Relaxed structures from a DFT study of SiBrI3 adsorbed on Si-terminated tetragonal MoSi2(112)

They can include metastable forms and reference structures, such as a clean host or a free molecule. Learned potentials proposed many of the starting structures, and made any amorphous part.

A slab (BrI3Mo24Si61), relaxed in rev-vdW-DF2 with the first 48 atoms held:
89
Lattice="12.8556 0 0 -3.222 9.6417 0 0 0 27.5" pbc="T T F"
Si 3.178 3.18 6
Si 9.606 3.18 6
Si -0.039 6.394 6
Si 6.389 6.394 6
Si 3.172 9.608 6
Si 9.6 9.608 6
Si 5.609 2.397 6.673
Si 12.036 2.397 6.673
Si 2.392 5.611 6.673
Si 8.82 5.611 6.673
Si -0.825 8.825 6.673
Si 5.603 8.825 6.673
Mo 1.581 1.583 7.321
Mo 8.009 1.583 7.321
Mo 4.793 4.797 7.321
Mo 11.22 4.797 7.321
Mo 1.576 8.011 7.321
Mo 8.004 8.011 7.321
Si 3.982 0.769 7.968
Si 10.41 0.769 7.968
Si 0.765 3.983 7.968
Si 7.193 3.983 7.968
Si 3.977 7.197 7.968
Si 10.404 7.197 7.968
Si 3.196 3.199 8.641
Si 9.624 3.199 8.641
Si -0.02 6.413 8.641
Si 6.407 6.413 8.641
Si 3.191 9.627 8.641
Si 9.619 9.627 8.641
Mo 5.597 2.385 9.289
Mo 12.024 2.385 9.289
Mo 2.38 5.599 9.289
Mo 8.808 5.599 9.289
Mo -0.836 8.813 9.289
Mo 5.591 8.813 9.289
Si 1.57 1.571 9.937
Si 7.997 1.571 9.937
Si 4.781 4.785 9.937
Si 11.209 4.785 9.937
Si 1.564 7.999 9.937
Si 7.992 7.999 9.937
Si 4 0.787 10.609
Si 10.428 0.787 10.609
Si 0.784 4.001 10.609
Si 7.212 4.001 10.609
Si 3.995 7.215 10.609
Si 10.423 7.215 10.609
Mo 3.193 3.189 11.27
Mo 9.614 3.188 11.256
Mo -0.028 6.407 11.262
Mo 6.401 6.402 11.262
Mo 3.183 9.618 11.263
Mo 9.611 9.617 11.261
Si 12.029 2.407 11.831
Si 2.39 5.627 11.823
Si 5.606 8.833 11.848
Si 5.61 2.4 11.853
Si 8.822 5.614 11.863
Si -0.823 8.829 11.859
Si 1.592 1.567 12.726
Si 8.018 1.569 12.73
Si 4.812 4.786 12.723
Si 11.222 4.783 12.739
Si 1.584 8.001 12.739
Si 8.016 7.995 12.731
Mo 0.805 4.021 13.15
Mo 4.024 0.805 13.175
Mo 10.453 0.809 13.176
Mo 7.235 4.021 13.174
Mo -2.408 7.234 13.168
Mo 4.018 7.233 13.168
Si 3.211 3.14 13.869
Si 9.645 3.153 13.851
Si 0.003 6.357 13.862
Si 6.437 6.362 13.861
Si 3.216 9.577 13.86
Si 9.647 9.569 13.856
Si -0.581 2.292 14.285
Si 5.819 2.302 14.334
Si 2.607 5.494 14.289
Si 5.811 8.726 14.321
Si 9.043 5.509 14.372
Si -0.618 8.725 14.35
I -1.561 4.848 17.066
I 1.169 1.766 17.291
I 2.414 5.606 17.284
Si 0.57 4.05 18.059
Br 0.527 4.112 20.291

A slab (BrI3Mo24Si61), relaxed in rev-vdW-DF2 with the first 48 atoms held:
89
Lattice="12.8556 0 0 -3.222 9.6417 0 0 0 27.5" pbc="T T F"
Si 3.178 3.18 6
Si 9.606 3.18 6
Si -0.039 6.394 6
Si 6.389 6.394 6
Si 3.172 9.608 6
Si 9.6 9.608 6
Si 5.609 2.397 6.673
Si 12.036 2.397 6.673
Si 2.392 5.611 6.673
Si 8.82 5.611 6.673
Si -0.825 8.825 6.673
Si 5.603 8.825 6.673
Mo 1.581 1.583 7.321
Mo 8.009 1.583 7.321
Mo 4.793 4.797 7.321
Mo 11.22 4.797 7.321
Mo 1.576 8.011 7.321
Mo 8.004 8.011 7.321
Si 3.982 0.769 7.968
Si 10.41 0.769 7.968
Si 0.765 3.983 7.968
Si 7.193 3.983 7.968
Si 3.977 7.197 7.968
Si 10.404 7.197 7.968
Si 3.196 3.199 8.641
Si 9.624 3.199 8.641
Si -0.02 6.413 8.641
Si 6.407 6.413 8.641
Si 3.191 9.627 8.641
Si 9.619 9.627 8.641
Mo 5.597 2.385 9.289
Mo 12.024 2.385 9.289
Mo 2.38 5.599 9.289
Mo 8.808 5.599 9.289
Mo -0.836 8.813 9.289
Mo 5.591 8.813 9.289
Si 1.57 1.571 9.937
Si 7.997 1.571 9.937
Si 4.781 4.785 9.937
Si 11.209 4.785 9.937
Si 1.564 7.999 9.937
Si 7.992 7.999 9.937
Si 4 0.787 10.609
Si 10.428 0.787 10.609
Si 0.784 4.001 10.609
Si 7.212 4.001 10.609
Si 3.995 7.215 10.609
Si 10.423 7.215 10.609
Mo 3.188 3.189 11.261
Mo 9.616 3.19 11.263
Mo -0.031 6.401 11.256
Mo 6.404 6.403 11.27
Mo 3.183 9.62 11.262
Mo 9.612 9.615 11.263
Si 12.039 2.405 11.848
Si 2.385 5.621 11.83
Si 5.601 8.84 11.824
Si 5.609 2.401 11.858
Si 8.822 5.614 11.853
Si -0.822 8.827 11.864
Si 1.594 1.567 12.731
Si 8.017 1.572 12.738
Si 4.804 4.781 12.726
Si 11.23 4.783 12.73
Si 1.577 7.997 12.739
Si 8.023 8 12.723
Mo 4.016 7.235 13.149
Mo 4.026 0.807 13.167
Mo 10.451 0.805 13.169
Mo 0.808 4.023 13.176
Mo 7.235 4.019 13.175
Mo -2.409 7.234 13.174
Si 0 6.367 13.85
Si 3.225 3.141 13.856
Si 9.649 3.148 13.861
Si 6.421 6.354 13.869
Si 3.214 9.57 13.861
Si 9.649 9.575 13.861
Si -0.61 2.298 14.321
Si 5.818 2.294 14.348
Si 2.632 5.505 14.286
Si 9.033 5.514 14.333
Si 5.819 8.707 14.291
Si -0.599 8.721 14.374
I 1.609 8.111 17.044
I 4.29 4.991 17.323
I 5.602 8.813 17.282
Si 3.724 7.295 18.064
Br 3.675 7.37 20.296

A slab (BrI3Mo24Si61), relaxed in rev-vdW-DF2 with the first 48 atoms held:
89
Lattice="12.8556 0 0 -3.222 9.6417 0 0 0 27.5" pbc="T T F"
Si 3.178 3.18 6
Si 9.606 3.18 6
Si -0.039 6.394 6
Si 6.389 6.394 6
Si 3.172 9.608 6
Si 9.6 9.608 6
Si 5.609 2.397 6.673
Si 12.036 2.397 6.673
Si 2.392 5.611 6.673
Si 8.82 5.611 6.673
Si -0.825 8.825 6.673
Si 5.603 8.825 6.673
Mo 1.581 1.583 7.321
Mo 8.009 1.583 7.321
Mo 4.793 4.797 7.321
Mo 11.22 4.797 7.321
Mo 1.576 8.011 7.321
Mo 8.004 8.011 7.321
Si 3.982 0.769 7.968
Si 10.41 0.769 7.968
Si 0.765 3.983 7.968
Si 7.193 3.983 7.968
Si 3.977 7.197 7.968
Si 10.404 7.197 7.968
Si 3.196 3.199 8.641
Si 9.624 3.199 8.641
Si -0.02 6.413 8.641
Si 6.407 6.413 8.641
Si 3.191 9.627 8.641
Si 9.619 9.627 8.641
Mo 5.597 2.385 9.289
Mo 12.024 2.385 9.289
Mo 2.38 5.599 9.289
Mo 8.808 5.599 9.289
Mo -0.836 8.813 9.289
Mo 5.591 8.813 9.289
Si 1.57 1.571 9.937
Si 7.997 1.571 9.937
Si 4.781 4.785 9.937
Si 11.209 4.785 9.937
Si 1.564 7.999 9.937
Si 7.992 7.999 9.937
Si 4 0.787 10.609
Si 10.428 0.787 10.609
Si 0.784 4.001 10.609
Si 7.212 4.001 10.609
Si 3.995 7.215 10.609
Si 10.423 7.215 10.609
Mo 3.193 3.189 11.27
Mo 9.614 3.188 11.256
Mo -0.028 6.406 11.262
Mo 6.401 6.402 11.262
Mo 3.183 9.618 11.263
Mo 9.611 9.617 11.261
Si 12.03 2.407 11.83
Si 2.39 5.626 11.823
Si 5.606 8.833 11.848
Si 5.611 2.4 11.853
Si 8.822 5.614 11.863
Si -0.823 8.829 11.858
Si 1.592 1.567 12.727
Si 8.018 1.569 12.73
Si 4.812 4.786 12.722
Si 11.222 4.784 12.739
Si 1.584 8.001 12.739
Si 8.016 7.995 12.731
Mo 0.805 4.021 13.15
Mo 4.024 0.805 13.175
Mo 10.453 0.809 13.176
Mo 7.235 4.021 13.174
Mo -2.408 7.234 13.168
Mo 4.018 7.232 13.169
Si 3.211 3.14 13.869
Si 9.645 3.154 13.85
Si 0.003 6.357 13.862
Si 6.437 6.362 13.861
Si 3.216 9.576 13.86
Si 9.647 9.57 13.856
Si -0.583 2.294 14.285
Si 5.821 2.301 14.334
Si 2.608 5.493 14.289
Si -0.618 8.725 14.35
Si 5.812 8.726 14.321
Si 9.043 5.51 14.372
I -1.563 4.869 17.058
I 1.147 1.77 17.297
I 2.415 5.6 17.291
Si 0.558 4.058 18.061
Br 0.506 4.119 20.293

A slab (BrI3Mo24Si61), relaxed in rev-vdW-DF2 with the first 48 atoms held:
89
Lattice="12.8556 0 0 -3.222 9.6417 0 0 0 27.5" pbc="T T F"
Si 3.178 3.18 6
Si 9.606 3.18 6
Si -0.039 6.394 6
Si 6.389 6.394 6
Si 3.172 9.608 6
Si 9.6 9.608 6
Si 5.609 2.397 6.673
Si 12.036 2.397 6.673
Si 2.392 5.611 6.673
Si 8.82 5.611 6.673
Si -0.825 8.825 6.673
Si 5.603 8.825 6.673
Mo 1.581 1.583 7.321
Mo 8.009 1.583 7.321
Mo 4.793 4.797 7.321
Mo 11.22 4.797 7.321
Mo 1.576 8.011 7.321
Mo 8.004 8.011 7.321
Si 3.982 0.769 7.968
Si 10.41 0.769 7.968
Si 0.765 3.983 7.968
Si 7.193 3.983 7.968
Si 3.977 7.197 7.968
Si 10.404 7.197 7.968
Si 3.196 3.199 8.641
Si 9.624 3.199 8.641
Si -0.02 6.413 8.641
Si 6.407 6.413 8.641
Si 3.191 9.627 8.641
Si 9.619 9.627 8.641
Mo 5.597 2.385 9.289
Mo 12.024 2.385 9.289
Mo 2.38 5.599 9.289
Mo 8.808 5.599 9.289
Mo -0.836 8.813 9.289
Mo 5.591 8.813 9.289
Si 1.57 1.571 9.937
Si 7.997 1.571 9.937
Si 4.781 4.785 9.937
Si 11.209 4.785 9.937
Si 1.564 7.999 9.937
Si 7.992 7.999 9.937
Si 4 0.787 10.609
Si 10.428 0.787 10.609
Si 0.784 4.001 10.609
Si 7.212 4.001 10.609
Si 3.995 7.215 10.609
Si 10.423 7.215 10.609
Mo 3.188 3.189 11.261
Mo 9.616 3.19 11.263
Mo -0.031 6.401 11.256
Mo 6.404 6.403 11.27
Mo 3.183 9.62 11.262
Mo 9.612 9.615 11.262
Si 12.039 2.405 11.848
Si 2.385 5.621 11.83
Si 5.601 8.841 11.823
Si 5.61 2.401 11.858
Si 8.822 5.614 11.853
Si -0.822 8.827 11.864
Si 1.594 1.567 12.731
Si 8.017 1.573 12.739
Si 4.804 4.781 12.726
Si 11.229 4.783 12.73
Si 1.577 7.997 12.739
Si 8.023 8 12.723
Mo 4.016 7.235 13.149
Mo 4.025 0.807 13.167
Mo 10.451 0.805 13.169
Mo 0.808 4.023 13.176
Mo 7.235 4.019 13.175
Mo -2.409 7.234 13.174
Si 0 6.367 13.85
Si 3.225 3.141 13.856
Si 9.649 3.148 13.86
Si 6.422 6.354 13.87
Si 3.214 9.57 13.861
Si 9.649 9.576 13.861
Si -0.611 2.298 14.321
Si 5.816 2.295 14.349
Si 2.631 5.506 14.285
Si 9.032 5.515 14.334
Si 5.819 8.707 14.29
Si -0.6 8.722 14.374
I 1.626 8.072 17.056
I 4.357 4.987 17.3
I 5.602 8.827 17.286
Si 3.754 7.274 18.061
Br 3.708 7.338 20.293

A slab (BrI3Mo24Si61), relaxed in rev-vdW-DF2 with the first 48 atoms held:
89
Lattice="12.8556 0 0 -3.222 9.6417 0 0 0 27.5" pbc="T T F"
Si 3.178 3.18 6
Si 9.606 3.18 6
Si -0.039 6.394 6
Si 6.389 6.394 6
Si 3.172 9.608 6
Si 9.6 9.608 6
Si 5.609 2.397 6.673
Si 12.036 2.397 6.673
Si 2.392 5.611 6.673
Si 8.82 5.611 6.673
Si -0.825 8.825 6.673
Si 5.603 8.825 6.673
Mo 1.581 1.583 7.321
Mo 8.009 1.583 7.321
Mo 4.793 4.797 7.321
Mo 11.22 4.797 7.321
Mo 1.576 8.011 7.321
Mo 8.004 8.011 7.321
Si 3.982 0.769 7.968
Si 10.41 0.769 7.968
Si 0.765 3.983 7.968
Si 7.193 3.983 7.968
Si 3.977 7.197 7.968
Si 10.404 7.197 7.968
Si 3.196 3.199 8.641
Si 9.624 3.199 8.641
Si -0.02 6.413 8.641
Si 6.407 6.413 8.641
Si 3.191 9.627 8.641
Si 9.619 9.627 8.641
Mo 5.597 2.385 9.289
Mo 12.024 2.385 9.289
Mo 2.38 5.599 9.289
Mo 8.808 5.599 9.289
Mo -0.836 8.813 9.289
Mo 5.591 8.813 9.289
Si 1.57 1.571 9.937
Si 7.997 1.571 9.937
Si 4.781 4.785 9.937
Si 11.209 4.785 9.937
Si 1.564 7.999 9.937
Si 7.992 7.999 9.937
Si 4 0.787 10.609
Si 10.428 0.787 10.609
Si 0.784 4.001 10.609
Si 7.212 4.001 10.609
Si 3.995 7.215 10.609
Si 10.423 7.215 10.609
Mo 3.188 3.189 11.263
Mo 9.615 3.191 11.258
Mo -0.027 6.404 11.261
Mo 6.4 6.404 11.262
Mo 3.184 9.617 11.261
Mo 9.612 9.618 11.263
Si 12.035 2.406 11.837
Si -0.824 8.828 11.848
Si 5.61 2.404 11.853
Si 2.394 5.619 11.851
Si 8.822 5.614 11.863
Si 5.604 8.829 11.852
Si 1.593 1.575 12.731
Si 8.016 1.574 12.732
Si 4.8 4.785 12.736
Si 11.224 4.79 12.741
Si 1.584 8.002 12.735
Si 8.013 8.001 12.733
Mo 4.025 0.808 13.163
Mo 10.45 0.809 13.158
Mo 0.806 4.023 13.162
Mo 7.234 4.022 13.17
Mo -2.41 7.233 13.161
Mo 4.019 7.235 13.17
Si 3.213 3.157 13.866
Si 9.643 3.166 13.852
Si 0.002 6.375 13.861
Si 6.43 6.378 13.859
Si 3.212 9.587 13.858
Si 9.639 9.587 13.864
Si -0.646 2.334 14.308
Si 5.791 2.323 14.337
Si 2.575 5.534 14.331
Si -0.66 8.764 14.323
Si 5.788 8.765 14.334
Si 8.984 5.558 14.365
I 2.07 1.585 17.265
I 8.832 8.426 17.277
I 11.089 2.693 17.562
Si -0.117 0.963 18.2
Br -0.01 0.853 20.418
